Relaxed structures: amorphous Zn50Ga26Ge24 oxide

A learned potential made each cell by melting and quenching, and DFT then relaxed it at 0 K.

A cell of the glass, with its volume free (Ga10Ge10O56Zn21), relaxed in r2SCAN+rVV10:
97
Lattice="10.766 0 0 0 10.766 0 0 0 10.766" pbc="T T T"
O 2.246 0.02 0.243
Zn 9.999 3.68 0.224
Ga 9.664 7.469 0.2
Ge 1.574 1.672 0.348
O 8.061 3.416 0.478
O 8.061 8.206 0.613
O 2.526 3.291 0.829
Zn 4.464 2.884 0.979
O 5.517 7.264 0.976
Zn 0.956 9.579 1.033
Zn 1.098 5.752 1.052
Ga 5.05 10.621 1.193
O 9.894 10.359 1.359
O 5.119 4.733 1.529
O 6.926 0.159 1.634
O 2.736 6.431 1.801
O 10.458 6.986 1.78
Ge 7.054 7.317 1.802
O 10.67 4.372 1.908
Zn 7.035 4.096 1.982
O 4.91 1.481 2.133
O 1.076 1.661 2.09
Zn 8.339 9.724 2.277
O 7.778 5.799 2.359
O 4.546 9.416 2.422
Zn 3.159 8.236 2.454
Ge 4.017 5.589 2.694
Zn 1.418 3.453 2.772
O 1.495 9.107 2.813
Zn 10.407 0.738 2.88
Ge 6.548 1.126 3.122
Zn 9.588 5.516 3.073
O 7.307 8.372 3.187
O 3.2 4.194 3.395
O 6.76 2.889 3.481
Zn 0.424 7.811 3.455
O 8.412 0.674 3.693
O 4.607 6.833 3.758
Zn 5.623 9.097 3.967
O 5.811 0.264 4.447
O 0.647 3.547 4.591
O 10.457 6.538 4.598
O 0.148 0.529 4.763
Ge 6.79 3.544 5.2
Ga 3.593 3.999 5.197
O 5.377 4.594 5.207
O 8.336 4.283 5.281
Ga 9.154 0.302 5.393
Ga 1.154 1.967 5.352
O 3.082 2.275 5.582
Zn 0.853 5.201 5.593
Zn 5.312 6.628 5.681
O 5.691 8.569 5.8
O 2.753 5.487 5.933
O 8.677 9.347 5.921
Zn 9.445 7.368 6.019
Zn 5.074 0.663 6.149
O 6.379 2.29 6.351
O 7.677 7.005 6.676
O 9.126 1.546 6.794
Zn 9.275 3.612 6.829
Ge 7.142 8.809 6.785
O 1.025 2.12 7.173
O 10.506 5.002 7.216
O 6.618 10.604 7.311
O 4.829 6.47 7.537
Ga 2.859 2.15 7.597
O 4.027 0.772 7.705
Ga 7.501 1.527 7.733
Ge 3.288 5.771 7.756
O 10.387 7.698 7.759
O 3.155 3.976 7.988
O 1.77 9.844 8.123
O 1.81 6.633 8.186
Zn 10.73 1.177 8.342
O 7.951 3.298 8.393
Ge 0.178 6.02 8.587
Zn 7.655 6.625 8.597
O 7.089 8.53 8.609
Ge 0.354 9.054 8.653
O 9.901 10.318 8.883
Ga 6.449 10.152 9.207
Zn 3.211 10.524 9.202
O 7.539 0.853 9.548
O 2.359 2.103 9.487
O 9.413 6.187 9.619
Ge 7.002 3.636 9.829
Ga 2.544 4.003 9.809
O 6.716 5.423 9.789
O 3.546 5.61 9.844
O 0.797 4.854 9.978
O 5.411 3.013 10.058
O 4.914 10.184 10.187
O 0.435 8.325 10.309
O 10.639 1.906 10.351
Zn 9.144 0.455 10.553
Ga 5.129 5.859 10.631

A cell of the glass, with its volume free (Ga12Ge10O59Zn21), relaxed in r2SCAN+rVV10:
102
Lattice="10.7385 0 0 0 10.7385 0 0 0 10.7385" pbc="T T T"
Zn 6.24 9.117 0.047
O 1.961 5.988 0.191
O 10.415 2.678 0.532
Ga 5.904 6.066 0.48
O 10.098 6.537 0.472
O 7.549 3.5 0.707
Zn 0.307 10.391 0.666
Ge 8.733 2.195 0.766
O 5.092 7.732 0.918
Zn 0.793 7.514 1.127
O 1.746 9.121 1.072
O 7.756 8.698 1.184
O 3.814 0.714 1.337
Zn 4.07 2.857 1.462
O 5.128 4.646 1.584
O 7.248 5.843 1.788
Zn 2.241 5.316 1.937
O 10.151 10.093 2.241
Ga 2.68 10.27 2.177
O 8.433 1.399 2.264
Ge 6.776 4.141 2.257
Zn 8.075 10.243 2.289
O 5.602 2.552 2.747
O 2.795 3.651 2.732
Zn 7.941 7.406 2.72
Ga 4.663 7.788 2.731
O 0.834 6.267 3.025
O 3.453 6.446 3.137
O 1.744 0.614 3.38
Zn 1.454 2.446 3.376
O 3.541 9.134 3.369
O 10.652 3.617 3.566
O 7.816 3.753 3.63
Zn 4.177 4.674 3.644
O 6.466 10.699 3.639
Zn 9.175 2.318 3.872
Ge 10.371 5.326 3.931
O 8.923 6.28 3.916
O 6.119 7.633 3.879
Zn 2.024 7.559 4.027
O 8.686 9.02 3.975
Ge 10.279 9.851 3.994
Ge 5.624 1.417 4.077
O 0.983 9.1 4.631
O 5.655 4.882 4.693
Zn 6.872 9.3 4.813
O 9.864 0.639 4.863
O 4.077 1.063 4.918
Zn 2.717 10.303 4.968
Ga 7.152 3.875 5.445
Ga 6.128 6.53 5.463
O 6.181 2.229 5.575
O 10.465 5.556 5.741
Zn 8.873 6.876 5.821
O 8.754 2.844 5.898
O 2.275 6.917 5.913
O 7.009 8.168 6.304
O 1.332 3.768 6.441
O 7.488 5.504 6.39
O 3.833 9.327 6.408
Ga 9.212 1.115 6.547
O 9.52 8.515 6.64
Ga 4.527 1.718 6.652
O 4.875 6.629 6.842
Zn 10.121 3.724 6.939
Ga 1.265 5.679 6.857
Ge 3.463 7.699 6.938
O 2.599 1.36 7.297
O 4.102 3.401 7.335
O 7.943 0.175 7.482
O 10.47 1.75 7.711
Ga 7.914 9.051 7.731
O 1.221 9.406 7.738
Ge 2.363 3.2 7.782
O 5.389 0.83 8
Ge 10.611 8.375 8.022
Zn 4.801 9.725 8.131
O 0.317 6.682 8.222
O 2.385 5.088 8.262
Zn 6.072 6.74 8.387
Ga 1.887 0.165 8.541
O 6.924 3.106 8.582
O 3.311 7.789 8.681
O 6.348 8.709 8.832
Ga 7.053 1.257 8.852
Zn 5.155 3.725 8.962
O 9.896 4.021 8.963
O 9.267 8.77 9.156
O 1.583 2.879 9.341
Ge 10.625 2.23 9.472
Zn 8.028 4.404 9.474
Ga 3.135 6.177 9.543
O 3.45 10.419 9.492
O 4.87 5.55 9.679
O 0.601 0.538 9.838
O 7.341 6.203 9.794
O 8.685 1.394 9.921
Zn 0.226 5.423 9.89
O 4.299 2.56 10.284
O 6.143 0.338 10.446
Ge 4.424 0.821 10.405
Zn 8.64 7.522 10.575

A cell of the glass, with its volume free (Ga10Ge10O56Zn21), relaxed in r2SCAN+rVV10:
97
Lattice="10.5185 0 0 0 10.5185 0 0 0 10.5185" pbc="T T T"
Zn 4.127 5.59 0.188
O 7.236 5.763 0.333
O 0.838 10.338 0.289
O 4.066 0.976 0.381
O 6.7 0.265 0.608
Ga 0.674 1.598 0.673
O 2.154 2.718 0.656
Ga 1.238 6.105 0.693
Zn 8.311 1.242 0.833
O 4.894 3.831 0.801
Ga 6.755 4.148 1.071
O 1.84 7.814 1.101
O 9.262 8.301 1.104
O 4.164 9.121 1.348
Ge 3.786 2.527 1.396
Ga 8.594 6.532 1.36
Ge 5.226 0.042 1.576
O 9.767 1.877 1.81
Zn 0.411 9.06 1.849
O 3.784 6.236 1.949
O 9.272 4.879 1.972
O 1.384 5.142 2.314
O 4.914 1.569 2.515
Ge 3.499 7.928 2.482
O 7.004 3.399 2.755
O 7.549 6.734 2.886
O 3.146 3.191 3.015
O 6.183 10.098 3.095
O 0.675 10.432 3.116
Ga 3.216 4.995 3.227
Zn 6.78 8.343 3.234
Ge 10.411 4.86 3.272
Zn 6.875 1.383 3.614
O 2.122 8.278 3.582
Zn 10.199 1.611 3.763
O 4.777 7.848 3.777
O 4.992 5.04 4.244
O 10.256 6.396 4.227
Zn 3.939 1.969 4.301
Ge 6.46 4.09 4.338
O 3.487 0.025 4.372
Ge 1.804 10.038 4.396
O 8.534 0.875 4.476
O 10.358 3.577 4.471
O 2.46 5.802 4.724
Zn 8.341 6.64 4.676
Zn 5.013 9.466 4.94
O 5.942 2.501 4.991
O 8.105 8.528 4.952
Ga 1.209 7.169 5.081
O 1.154 1.105 5.202
O 7.795 4.838 5.202
Zn 4.406 6.528 5.402
O 1.225 8.928 5.697
Ge 8.162 10.128 5.669
O 6.437 10.398 6.018
O 3.503 2.295 6.187
Zn 9.359 3.978 6.284
Zn 1.967 4.722 6.282
O 4.638 8.156 6.405
Zn 5.347 1.408 6.598
Ge 1.879 1.799 6.643
O 0.93 6.483 6.947
O 3.624 5.48 6.969
O 9.295 10.283 7.022
O 1.079 3.31 7.134
Zn 0.567 9.416 7.368
O 8.661 2.423 7.485
O 6.389 4.12 7.601
O 4.079 0.114 7.656
O 1.18 0.736 7.921
Ge 4.517 8.953 7.942
O 9.288 4.966 7.966
Ga 4.69 4.549 8.117
Zn 2.544 6.603 8.21
Ga 9.86 1.231 8.311
O 6.215 1.513 8.45
Ga 9.999 6.618 8.367
Ge 7.273 2.924 8.455
O 3.662 3.183 8.773
O 8.441 7.67 8.793
O 3.121 8.316 8.79
O 0.4 8.32 8.924
O 5.93 8.794 8.963
Zn 4.224 1.407 9.074
O 5.051 6.044 9.158
Zn 6.737 6.914 9.233
Zn 6.928 10.359 9.191
Zn 1.821 3.518 9.269
O 8.866 0.187 9.609
O 0.031 2.54 9.63
Zn 9.484 4.205 9.823
O 2.28 5.419 9.828
Ga 9.404 8.901 9.864
Zn 2.124 9.147 10.13
O 7.736 3.114 10.213
O 10.143 5.991 10.304

A cell of the glass, with its volume free (Ga12Ge10O59Zn21), relaxed in r2SCAN+rVV10:
102
Lattice="10.8068 0 0 0 10.8068 0 0 0 10.8068" pbc="T T T"
O 0.569 6.955 0.04
Zn 4.741 5.961 0.212
O 7.299 6.31 0.219
O 0.892 0.095 0.581
Ga 9.989 0.884 0.602
Ge 2.246 1.231 0.71
Ge 2.081 8.03 0.663
O 5.822 10.351 0.666
O 1.753 2.866 0.909
O 10.262 4.742 0.91
O 5.519 2.782 0.984
O 3.115 6.62 1.018
Ge 4.933 8.893 1.117
O 3.26 9.313 1.281
O 7.854 3.594 1.411
Ga 5.25 1.064 1.527
Ga 0.417 6.203 1.805
Zn 7.879 10.327 1.846
O 3.434 1.088 2.047
O 4.957 5.153 2.024
Zn 7.586 7.109 2.033
Ge 6.356 4.076 2.227
O 1.079 8.034 2.166
O 9.321 0.859 2.287
Zn 9.287 4.187 2.609
O 5.635 8.13 2.571
O 1.639 5.134 2.727
O 8.405 8.683 2.651
O 6.355 0.624 2.949
Ga 3.375 5.708 2.892
O 7.406 5.442 3.06
O 9.977 6.104 3.191
O 6.182 3.345 3.831
Zn 1.831 8.592 3.826
Zn 9.991 1.261 3.913
O 3.465 7.348 3.913
Zn 3.072 1.032 3.988
O 10.123 3.213 4.036
Zn 1.207 4.11 4.316
Ge 6.318 1.67 4.355
Ge 5.134 7.995 4.39
Zn 8.317 8.686 4.529
O 2.708 10.114 4.624
O 3.298 4.741 4.689
Ga 7.213 5.53 4.899
Ge 10.25 6.522 4.877
O 4.707 1.534 5.067
O 1.855 2.329 5.123
O 5.632 6.4 5.104
O 0.352 8.02 5.103
O 6.452 9.024 5.064
O 7.867 1.528 5.163
O 8.569 6.764 5.363
O 10.575 0.524 5.597
Zn 3.81 3.196 5.632
Zn 9.02 3.263 5.626
O 0.228 5.203 5.746
Zn 3.683 6.237 5.89
O 7.559 4.298 6.205
O 4.36 8.273 6.165
O 8.938 9.194 6.29
Ga 3.309 9.781 6.326
Zn 8.65 0.245 6.369
Ge 0.775 1.714 6.433
Ga 10.707 8.912 6.833
Zn 6.335 8.235 6.91
O 10.308 2.8 7.122
O 1.81 9.142 7.186
O 4.275 0.038 7.495
O 3.545 3.045 7.536
O 1.78 1.023 7.681
Zn 0.098 4.833 7.655
O 3.024 6.225 7.668
O 0.196 7.259 7.908
Zn 7.601 5.053 7.963
O 7.985 0.694 8.123
O 6.655 6.707 8.168
Ga 2.034 7.603 8.233
Ge 3.539 1.457 8.316
O 10.397 10.006 8.424
Zn 6.074 0.146 8.526
Zn 3.131 4.594 8.717
O 6.825 9.203 8.677
Zn 8.888 2.26 8.773
O 9.383 5.319 8.928
O 1.274 4.396 9.12
Ga 8.669 9.934 9.119
O 5.17 1.668 9.184
Zn 1.313 10.369 9.226
O 7.468 3.547 9.28
Ga 10.121 6.926 9.507
O 4.767 4.656 9.683
Ge 6.975 7.561 9.692
O 8.727 8.102 9.787
O 2.231 8.631 9.77
O 2.862 0.832 9.898
Ga 5.792 3.191 9.956
O 10.147 2.297 10.216
O 5.341 7.85 10.533
Ga 0.531 3.685 10.618
Zn 8.468 4.678 10.681
O 8.575 10.71 10.784

A cell of the glass, with its volume free (Ga10Ge10O56Zn21), relaxed in r2SCAN+rVV10:
97
Lattice="10.8164 0 0 0 10.8164 0 0 0 10.8164" pbc="T T T"
O 0.971 8.235 0.136
O 10.26 0.484 0.371
O 3.736 8.369 0.378
Zn 8.334 0.609 0.814
Ga 0.482 9.908 0.887
Zn 5.186 1.145 1.018
O 6.998 2.042 1.03
O 2.469 4.897 0.973
O 5.926 5.069 1.069
O 3.864 2.431 1.243
Zn 8.992 5.432 1.292
Zn 4.239 4.295 1.501
Ga 6.042 8.718 1.548
O 7.676 9.721 1.621
O 2.032 10.528 1.625
Ga 3.253 9.207 1.976
Zn 2.445 1.561 2.11
O 10.677 5.698 2.108
O 8.097 7.015 2.129
O 4.882 10.182 2.123
Zn 0.883 7.24 2.176
O 10.451 8.883 2.205
O 0.681 2.372 2.348
Zn 1.105 4.295 2.28
Ge 8.751 8.594 2.436
O 5.521 7.47 2.749
Ga 7.311 2.612 2.795
Ga 6.377 5.738 2.803
O 8.779 1.445 2.937
O 7.89 4.371 2.92
O 2.501 7.891 3.021
O 4.633 4.959 3.385
Ge 10.348 1.851 3.537
Zn 3.86 6.7 3.702
Zn 4.91 0.479 3.901
O 5.943 2.117 3.883
O 3.216 1.498 3.955
O 2.011 4.318 4.125
O 8.551 9.053 4.11
Zn 3.836 3.44 4.355
O 0.057 0.431 4.484
O 10.306 3.201 4.721
Zn 8.532 4.514 4.834
O 6.898 5.921 4.847
Zn 2.074 0.634 5.191
Zn 8.491 7.418 5.182
Ga 9.599 10.132 5.203
O 9.783 6.002 5.305
Ge 1.071 3.683 5.429
O 5.122 10.113 5.37
O 4.302 7.151 5.646
Zn 5.99 2.822 5.755
O 7.855 3.078 5.903
Zn 3.658 8.93 5.937
Ge 5.945 6.736 6.134
O 4.412 3.674 6.226
O 7.024 8.142 6.235
O 2.092 9.884 6.19
O 8.296 0.079 6.269
O 1.666 2.269 6.287
O 9.914 8.664 6.268
Ga 6.572 10.029 6.46
O 0.904 4.692 6.847
Ge 10.353 5.764 6.956
Ga 8.172 1.774 7.11
O 6.352 1.24 7.308
O 5.973 5.949 7.743
O 8.985 5.056 7.762
O 3.703 1.18 7.98
Zn 4.657 4.463 7.961
O 0.161 7.006 8.045
Ge 10.008 8.452 7.992
Zn 1.87 10.38 8.024
Ga 2.272 2.354 8.069
O 6.083 9.489 8.181
O 9.295 2.097 8.506
Ge 5.256 1.537 8.689
O 10.775 9.802 8.713
Zn 7.623 5.991 8.846
O 8.477 7.973 8.834
O 2.961 8.96 8.766
O 1.163 1.171 8.906
O 2.976 3.822 8.923
O 5.725 3.179 9.143
Zn 9.598 3.895 9.244
Ga 10.201 0.692 9.328
O 2.551 6.297 9.415
Ge 7.345 9.275 9.394
Zn 4.626 9.485 9.612
O 8.252 10.715 9.667
O 5.345 0.426 10.057
O 0.412 4.14 10.106
Ge 1.997 4.758 10.096
Ge 2.441 7.889 10.062
O 8.281 4.872 10.373
O 6.283 8.462 10.533
Zn 6.694 3.744 10.755

A cell of the glass, with its volume free (Ga12Ge10O59Zn21), relaxed in r2SCAN+rVV10:
102
Lattice="10.8618 0 0 0 10.8618 0 0 0 10.8618" pbc="T T T"
O 1.124 9.254 0.066
Ge 6.804 4.147 0.506
Zn 0.121 10.79 0.457
O 7.194 2.413 0.557
O 8.307 4.969 0.701
Zn 1.161 7.332 0.671
O 1.789 1.469 0.752
Ga 6.496 8.64 0.774
O 10.223 6.588 0.853
Zn 5.763 1.115 0.987
Ga 0.478 2.706 1.115
O 5.439 10.112 1.111
Zn 3.765 9.032 1.418
O 10.132 1.291 1.548
Ga 4.289 6.138 1.548
O 5.678 4.724 1.706
Zn 8.332 6.639 1.667
O 2.617 7.37 1.937
O 7.92 8.471 1.983
O 5.289 7.642 2.068
Zn 2.967 1.415 2.303
O 0.841 3.997 2.35
O 4.78 2.034 2.509
Zn 10.647 5.584 2.472
O 3.042 10.375 2.627
O 7.605 0.342 2.907
O 3.598 5.377 3.113
Zn 9.141 1.387 3.231
Zn 4.943 3.901 3.405
O 8.886 5.928 3.474
Ga 7.799 9.491 3.526
Zn 6.129 1.306 3.648
O 9.497 3.196 3.78
O 0.723 6.659 3.758
Ge 2.497 6.678 3.762
O 1.799 1.956 3.866
Ga 0.477 3.235 4.022
Zn 5.363 7.843 4.041
Ge 2.717 9.85 4.241
O 0.999 9.633 4.34
O 6.701 3.4 4.419
Ga 8.254 4.41 4.367
O 3.408 8.228 4.371
O 9.298 8.997 4.53
Zn 9.858 7.106 4.739
O 6.493 9.221 4.842
O 9.864 0.858 5.024
O 5.707 6.285 5.085
O 4.301 3.201 5.219
Ga 2.966 1.966 5.273
Ge 10.477 10.107 5.276
O 3.416 0.13 5.395
O 2.642 6.025 5.447
O 6.204 1.042 5.512
O 0.584 4.035 5.652
O 8.309 5.313 6.05
Ge 6.045 2.742 6.201
Zn 4.046 5.122 6.239
Ga 6.365 10.276 6.41
Zn 1.094 5.93 6.478
Ge 6.683 5.884 6.453
O 10.502 7.091 6.526
Zn 9.021 1.343 6.752
O 2.118 1.984 6.917
O 5.77 4.432 6.943
O 7.672 2.699 7.026
O 10.733 10.037 6.984
Ge 0.881 3.174 7.195
Zn 3.668 0.393 7.417
O 7.984 10.595 7.415
O 4.941 2.062 7.528
O 5.086 9.954 7.647
O 10.204 2.616 7.74
Zn 8.813 4.098 7.713
Ga 10.773 8.372 7.766
O 6.57 6.835 7.92
O 1.446 4.651 7.995
O 3.84 5.794 8.196
O 1.581 8.074 8.458
O 2.358 0.038 8.851
O 9.252 5.499 8.901
O 9.318 8.498 8.944
Ge 8.488 10.069 9.046
Ga 4.974 2.908 9.138
Zn 8.088 6.987 9.222
Ga 5.325 6.215 9.348
Ge 2.663 5.123 9.398
Ge 2.253 9.272 9.528
O 3.211 3.421 9.624
Zn 5.223 10.227 9.589
O 6.07 4.327 9.719
O 9.549 0.346 9.862
Zn 2.787 1.529 10.013
O 7.096 9.757 10.037
O 4.789 1.311 10.126
O 3.812 8.903 10.226
Ga 10.239 5.185 10.403
O 1.283 5.67 10.369
O 6.587 7.095 10.512
O 10.371 3.336 10.572
O 3.919 5.921 10.625
Zn 8.944 1.949 10.791
